Relaxed point defects in Ba2Y2O5 (C2/m)

Each is one defect in a periodic cell, named by the atoms that it adds and removes. Nearby atoms may have rearranged, and its site needn't be the most stable one. Unless it was free, the lattice is the bulk crystal's, which may come from another functional.

One interstitial B atom (BBa16O40Y16, charge +3), loosely relaxed in r2SCAN:
73
Lattice="3.9297 -8.5982 -5.8923 -3.9297 -8.5982 5.8923 -12.3456 0 0.0025" pbc="T T T"
Ba -3.925 -8.59 -5.763
O 3.82 -8.596 -5.759
O -4.694 -10.745 -4.274
O -4.716 -6.429 -4.278
O 1.11 -9.531 -4.101
B 0.723 -10.751 -3.577
O -7.91 -10.749 -3.589
O -7.98 -6.427 -3.648
Y -2.566 -10.751 -3.505
O -1.824 -8.603 -3.541
Y -2.513 -6.423 -3.481
Y -8.513 -8.618 -3.426
Y 0.259 -4.28 -2.544
Y -5.91 -10.75 -2.409
O -0.12 -10.75 -2.448
Y -5.927 -6.401 -2.433
Y 0.146 -13.069 -2.287
O -6.573 -12.923 -2.284
O -6.573 -8.575 -2.285
Y 0.147 -8.431 -2.289
O -0.445 -6.368 -2.242
O -6.611 -4.269 -2.249
O -9.949 -13.043 -1.761
O -9.95 -8.461 -1.759
O -3.669 -10.753 -1.615
O -3.685 -6.382 -1.609
O -9.911 -4.277 -1.62
Ba -4.495 -12.938 -0.199
Ba -10.655 -10.751 -0.184
Ba -4.497 -8.563 -0.199
Ba -4.5 -4.249 -0.162
Ba -1.548 -2.148 -0.19
Ba -10.639 -15.122 -0.116
O -0.084 -12.907 -0.101
O -6.199 -10.75 -0.056
O -0.084 -8.595 -0.102
Ba -10.638 -6.38 -0.108
Ba -10.611 -2.155 -0.124
O -6.183 -15.079 -0.016
O -6.184 -6.422 -0.014
O -6.151 -2.153 0.032
Ba -1.7 -15.075 0.132
Ba -7.888 -12.927 0.098
Ba -7.889 -8.571 0.1
Ba -1.699 -6.427 0.132
Ba -7.856 -4.311 0.135
O -0.114 -4.305 0.132
Ba -1.757 -10.751 0.192
O -8.68 -10.747 1.525
O -2.445 -12.954 1.574
O -2.445 -8.542 1.575
O -8.645 -6.467 1.615
O -2.819 -3.37 1.792
O -5.744 -12.892 2.184
O -11.934 -10.751 2.161
O -5.744 -8.608 2.184
O -11.912 -6.475 2.245
Y -6.424 -10.749 2.307
Y -6.443 -6.479 2.414
O -5.751 -4.301 2.35
Y -12.579 -12.898 2.457
Y -12.577 -8.602 2.456
Y -12.44 -4.282 2.465
Y -3.672 -8.618 3.35
Y -9.86 -10.748 3.384
O -4.244 -10.748 3.446
Y -9.859 -6.499 3.457
O -10.542 -8.63 3.643
O -4.375 -6.531 3.65
O -7.652 -10.756 4.18
O -13.841 -8.635 4.271
O -7.616 -6.528 4.284
Ba -8.428 -8.656 5.73

One interstitial B atom (BBa16O40Y16, charge +1), loosely relaxed in r2SCAN:
73
Lattice="3.9297 -8.5982 -5.8923 -3.9297 -8.5982 5.8923 -12.3456 0 0.0025" pbc="T T T"
Ba -3.915 -8.587 -5.762
O -4.722 -10.704 -4.277
O 1.48 -8.579 -4.305
O -4.727 -6.412 -4.334
O -7.998 -10.717 -3.656
O -1.815 -8.559 -3.674
O -8.003 -6.434 -3.718
Y -2.498 -10.707 -3.466
Y -8.651 -8.576 -3.459
Y -2.492 -6.42 -3.509
Y 0.26 -8.527 -2.473
Y -5.963 -6.434 -2.484
Y 0.226 -4.302 -2.508
Y -5.923 -10.688 -2.422
O -6.594 -12.869 -2.293
O -0.423 -10.621 -2.261
O -6.616 -8.568 -2.284
O -0.41 -6.415 -2.306
O -6.625 -4.299 -2.256
Y 0.209 -12.656 -2.186
O -9.901 -12.667 -1.664
O -3.737 -6.429 -1.683
O -3.711 -10.691 -1.626
O -9.868 -8.53 -1.636
O -9.942 -4.285 -1.618
Ba -10.624 -15.045 -0.183
Ba -4.486 -12.873 -0.192
Ba -4.502 -8.481 -0.089
Ba -10.669 -6.419 -0.101
O -6.316 -6.413 -0.094
Ba -4.495 -4.375 -0.134
Ba -10.658 -2.143 -0.117
O -6.169 -15.019 -0.042
O -0.015 -12.868 -0.003
O -6.196 -10.713 -0.007
Ba -10.632 -10.614 -0.045
O -12.298 -8.576 0.013
Ba -1.66 -6.575 0.038
O -6.169 -2.173 0.017
Ba -1.692 -15.055 0.098
Ba -7.875 -12.848 0.122
Ba -1.73 -10.72 0.135
Ba -7.865 -8.581 0.1
Ba -7.896 -4.26 0.117
Ba -1.682 -2.124 0.107
O -0.172 -4.303 0.154
O -2.477 -12.92 1.584
O -8.645 -6.425 1.616
O -8.637 -10.739 1.653
O -2.369 -8.793 1.655
O -2.785 -5.057 1.919
B -3.662 -6.145 2.129
O -5.748 -12.878 2.201
O -11.92 -10.758 2.285
O -5.783 -8.586 2.336
O -11.901 -6.455 2.322
Y -6.457 -6.432 2.339
Y -12.597 -12.889 2.438
Y -6.436 -10.74 2.425
O -5.746 -4.274 2.382
Y -12.556 -8.613 2.471
Y -12.494 -4.302 2.477
Y -3.669 -8.695 3.405
Y -9.857 -10.767 3.496
Y -9.857 -6.456 3.475
O -4.041 -6.351 3.493
O -4.355 -10.775 3.648
O -10.484 -8.612 3.648
O -7.609 -10.792 4.303
O -13.796 -8.609 4.303
O -7.589 -6.449 4.251
Ba -8.412 -8.602 5.736
O -3.98 -8.585 5.768

One interstitial B atom (BBa16O40Y16, charge +2, atomic moments summing to 0.6 μB), loosely relaxed in r2SCAN:
73
Lattice="3.9297 -8.5982 -5.8923 -3.9297 -8.5982 5.8923 -12.3456 0 0.0025" pbc="T T T"
Ba -3.927 -8.596 -5.755
O -4.715 -10.723 -4.267
O 1.482 -8.601 -4.304
O -4.741 -6.41 -4.333
O -7.985 -10.718 -3.652
O -1.823 -8.572 -3.666
O -8.001 -6.432 -3.717
Y -2.504 -10.713 -3.455
Y -8.644 -8.581 -3.451
Y -2.496 -6.42 -3.532
Y 0.268 -8.54 -2.483
Y -5.951 -6.429 -2.483
Y 0.234 -4.31 -2.506
Y -5.921 -10.693 -2.418
O -0.381 -6.426 -2.354
O -6.598 -12.868 -2.279
O -6.611 -8.563 -2.274
O -6.618 -4.292 -2.254
Y 0.174 -12.651 -2.187
O -0.441 -10.629 -2.237
O -9.94 -12.693 -1.723
O -3.731 -6.421 -1.681
O -3.704 -10.683 -1.61
O -9.861 -8.54 -1.629
O -9.93 -4.296 -1.61
Ba -10.63 -15.052 -0.179
Ba -4.488 -12.859 -0.178
Ba -4.496 -4.319 -0.176
Ba -10.633 -10.619 -0.065
Ba -4.504 -8.51 -0.113
Ba -1.6 -6.562 -0.057
Ba -10.64 -6.428 -0.104
Ba -10.649 -2.173 -0.103
O -6.189 -15.017 -0.035
O -0.048 -12.885 -0.037
O -6.197 -10.707 -0.005
O -12.303 -8.582 0.012
O -6.245 -6.407 -0.025
O -6.17 -2.175 0.016
Ba -7.891 -12.847 0.121
Ba -7.858 -8.586 0.109
Ba -7.88 -4.261 0.118
O -0.162 -4.302 0.14
Ba -1.669 -2.11 0.105
Ba -1.731 -15.054 0.152
Ba -1.735 -10.674 0.176
O -2.468 -12.882 1.592
O -8.643 -10.727 1.642
O -2.439 -8.578 1.643
O -8.648 -6.428 1.632
O -2.789 -5.11 1.842
O -5.761 -12.874 2.204
B -3.561 -6.163 2.19
O -11.934 -10.752 2.266
O -5.745 -8.56 2.336
O -11.893 -6.451 2.315
Y -12.601 -12.887 2.449
Y -6.438 -10.735 2.422
Y -6.524 -6.436 2.377
O -5.717 -4.305 2.384
Y -12.556 -8.587 2.468
Y -12.47 -4.303 2.467
O -4.032 -6.42 3.442
Y -9.868 -10.751 3.479
Y -3.667 -8.753 3.466
Y -9.873 -6.455 3.495
O -4.36 -10.797 3.644
O -10.515 -8.607 3.651
O -7.614 -10.779 4.295
O -13.804 -8.647 4.295
O -7.609 -6.448 4.277
Ba -8.427 -8.61 5.738
O -3.983 -8.575 5.769
